Relaxed structures: In0.5Ga0.5As/In0.0625Ga0.9375As0.5625Sb0.4375 on InP(001)

Each layer is strained to the substrate's lattice, and an alloy is one quasirandom cell.

A superlattice of the two layers (As39Ga34In14Sb9), relaxed in r2SCAN:
96
Lattice="8.3226 0 0 0 8.3226 0 0 0 35.1584" pbc="T T T"
Ga 8.301 4.107 0.627
Ga 4.178 4.169 0.622
Ga 4.209 8.311 0.624
In 8.276 0.062 0.724
As 2.082 4.142 1.947
As 6.234 4.221 2.032
As 2.213 0.011 2.056
As 6.106 8.242 2.186
Ga 6.199 6.185 3.546
In 2.147 2.116 3.602
In 6.187 2.12 3.622
In 2.112 6.201 3.565
As 8.206 6.233 4.964
As 0.01 2.07 5.1
As 4.269 6.124 5.088
As 4.161 2.188 5.261
Ga 4.201 4.207 6.639
In 8.287 4.195 6.611
In 4.199 8.269 6.631
In 8.276 8.271 6.614
As 2.182 4.269 8.037
As 2.072 8.206 8.146
As 6.142 4.165 8.153
As 6.242 -0.001 8.264
In 2.11 2.11 9.55
Ga 2.115 6.2 9.545
Ga 6.202 2.114 9.578
Ga 6.211 6.21 9.563
As 0.004 6.13 10.862
As 8.218 2.19 10.977
As 4.159 6.24 10.972
As 4.257 2.069 11.083
Ga 4.189 4.192 12.379
Ga 8.28 4.204 12.384
Ga 4.189 8.278 12.415
In 8.301 8.281 12.371
As 2.085 4.168 13.684
As 6.22 4.273 13.804
As 2.17 8.315 13.813
As 6.158 8.198 13.885
In 2.108 2.129 15.322
In 6.219 2.093 15.283
In 2.117 6.192 15.345
Ga 6.193 6.216 15.339
As 8.303 2.169 16.843
As 8.209 6.15 16.756
As 4.185 2.082 16.917
As 4.265 6.233 16.886
Ga 8.204 4.182 18.238
Ga 4.191 0.01 18.277
Ga 4.267 4.153 18.254
In 8.306 8.295 18.277
As 2.186 -0.001 19.722
As 6.23 4.149 19.742
Sb 2.08 4.177 19.701
As 6.145 0.008 19.76
Ga 6.153 6.255 21.099
Ga 2.097 1.99 21.179
Ga 6.222 2.06 21.151
Ga 2.187 6.35 21.164
As 8.318 2.015 22.544
As 4.165 2.048 22.556
As 4.182 6.285 22.579
Sb 8.318 6.284 22.604
Ga 4.162 4.159 23.845
Ga 4.173 0.018 24.023
Ga 0.004 4.028 23.953
Ga 8.314 0.111 24.128
As 2.114 0.049 25.473
As 6.21 0.05 25.461
Sb 2.129 4.133 25.459
Sb 6.199 4.13 25.459
Ga 2.099 6.344 26.886
Ga 6.225 6.361 26.865
Ga 2.205 2.001 26.998
Ga 6.125 1.976 26.98
Sb 8.312 2.095 28.424
Sb 8.308 6.235 28.421
As 4.18 2.009 28.483
Sb 4.175 6.303 28.483
Ga 4.241 4.046 29.862
Ga 8.213 4.16 30.002
Ga 4.165 0.108 30.064
In 0.01 0.007 30.209
Sb 2.125 4.132 31.413
As 6.17 4.128 31.405
As 6.105 0.04 31.578
As 2.226 0.059 31.605
Ga 6.09 6.208 32.811
Ga 6.196 2.122 32.932
Ga 2.249 6.3 32.896
Ga 2.123 2.058 33.047
Sb 8.309 6.187 34.216
As 8.284 2.15 34.307
As 4.201 2.091 34.423
As 4.192 6.232 34.384
